Relaxed structures: In0.3125Ga0.6875As/In0.25Al0.75As on In0.25Ga0.75As(001)

Each layer is strained to the substrate's lattice, and an alloy is one quasirandom cell.

A superlattice of the two layers (Al17As48Ga15In16), relaxed in r2SCAN:
96
Lattice="8.1459 0 0 0 8.1459 0 0 0 34.7724" pbc="T T T"
In 0.004 4.087 0.793
In 0.003 8.134 0.778
In 4.073 8.139 0.794
Ga 4.083 4.092 0.851
As 2.118 4.07 2.339
As 6.036 4.161 2.294
As 2.034 0.01 2.408
As 6.117 8.059 2.359
Ga 2.053 2.053 3.783
In 6.104 2.053 3.797
Ga 2.051 6.099 3.761
Ga 6.1 6.096 3.759
As 8.135 6.096 5.141
As 4.088 6.109 5.158
As 0.099 2.045 5.261
As 3.982 2.036 5.278
Ga 0.003 4.106 6.585
Ga 4.073 4.108 6.585
Ga 0.003 8.109 6.587
Ga 4.072 8.11 6.587
As 2.038 4.173 7.928
As 2.048 8.043 7.946
As 6.097 0.001 7.999
As 6.11 4.074 7.981
In 2.053 2.046 9.41
Ga 6.094 2.051 9.404
Ga 2.051 6.096 9.388
Ga 6.098 6.098 9.391
As 0.016 6.11 10.726
As 8.049 2.028 10.848
As 4.058 6.035 10.795
As 4.169 2.122 10.919
Ga 4.071 4.12 12.326
In 0.018 4.112 12.376
In 0.017 8.099 12.391
In 4.067 8.11 12.376
As 5.997 4.195 13.798
As 2.162 4.078 13.88
As 6.109 8.025 13.944
As 2.05 0.002 14.021
Ga 2.09 2.079 15.347
In 6.072 2.08 15.294
Ga 2.083 6.072 15.348
Ga 6.068 6.062 15.344
As 0.081 2.158 16.728
As 8.134 5.981 16.664
As 4.091 6.099 16.805
As 4.009 2.041 16.87
In 8.119 8.127 18.145
Al 4.089 4.082 18.22
Al 8.13 4.084 18.198
Al 4.092 8.132 18.206
As 2.029 4.095 19.521
As 6.114 4.064 19.65
As 2.117 8.126 19.587
As 6.024 0.01 19.717
Al 6.097 2.049 21.107
In 2.042 2.054 21.118
Al 6.098 6.097 21.067
In 2.044 6.093 21.159
As 4.172 2.043 22.621
As 8.042 2.036 22.604
As 4.204 6.1 22.599
As 8.013 6.109 22.582
Al 4.118 4.084 23.97
Al 8.09 4.086 23.968
Al 4.121 8.131 23.972
Al 8.093 8.132 23.969
As 2.039 4.169 25.266
As 2.034 8.047 25.281
As 6.108 0 25.42
As 6.096 4.071 25.405
In 2.051 2.043 26.784
Al 6.095 2.044 26.783
Al 2.048 6.099 26.774
Al 6.096 6.1 26.784
As 8.133 6.027 28.135
As 8.03 2.117 28.225
As 4.085 6.114 28.199
As 4.188 2.03 28.288
Al 4.122 4.09 29.616
Al 8.084 4.093 29.63
Al 4.125 8.128 29.637
In 8.073 8.123 29.696
As 2.035 4.063 30.873
As 2.152 0.012 31.021
As 6.095 4.095 31.112
As 5.964 8.132 31.259
In 2.08 6.061 32.516
In 2.081 2.09 32.556
Al 6.064 2.083 32.57
Al 6.063 6.07 32.598
As 8.077 6.105 33.95
As 8.053 2.044 33.971
As 4.167 2.163 34.12
As 4.136 5.992 34.099
